Relaxed surfaces of HfSeTe (P21/m)

Miller indices refer to the conventional cell with roughly a = 6.7 Å, b = 3.9 Å, c = 6.5 Å, beta = 90.3°. A slab's termination, or an adsorbate's site, needn't be the most stable one. Unless it was free, the lattice is the bulk crystal's, which may come from another functional.

A (001) slab (4 Hf, 4 Se and 4 Te atoms), relaxed in r2SCAN+rVV10:
12
Lattice="3.8685 0 0 0 6.6917 0 0 0 25.1675" pbc="T T F"
Te 0.967 0.756 7.471
Se 2.901 4.121 7.741
Hf 0.967 5.166 9.234
Hf 2.901 1.937 9.276
Se 0.967 2.981 10.774
Te 2.901 6.344 11.03
Te 0.967 0.993 14.138
Se 2.901 4.356 14.393
Hf 2.901 2.171 15.933
Hf 0.967 5.4 15.892
Se 0.967 3.216 17.426
Te 2.901 6.581 17.697
